Relaxed crystal structures

MoB (Pmma), relaxed in r2SCAN:
{"group": "Pmma", "cell": {"a": 2.952, "b": 3.115, "c": 4.936}, "sites": [["Mo", "2e", 0.25, 0, 0.757], ["B", "2f", 0.25, 0.5, 0.4024]]}
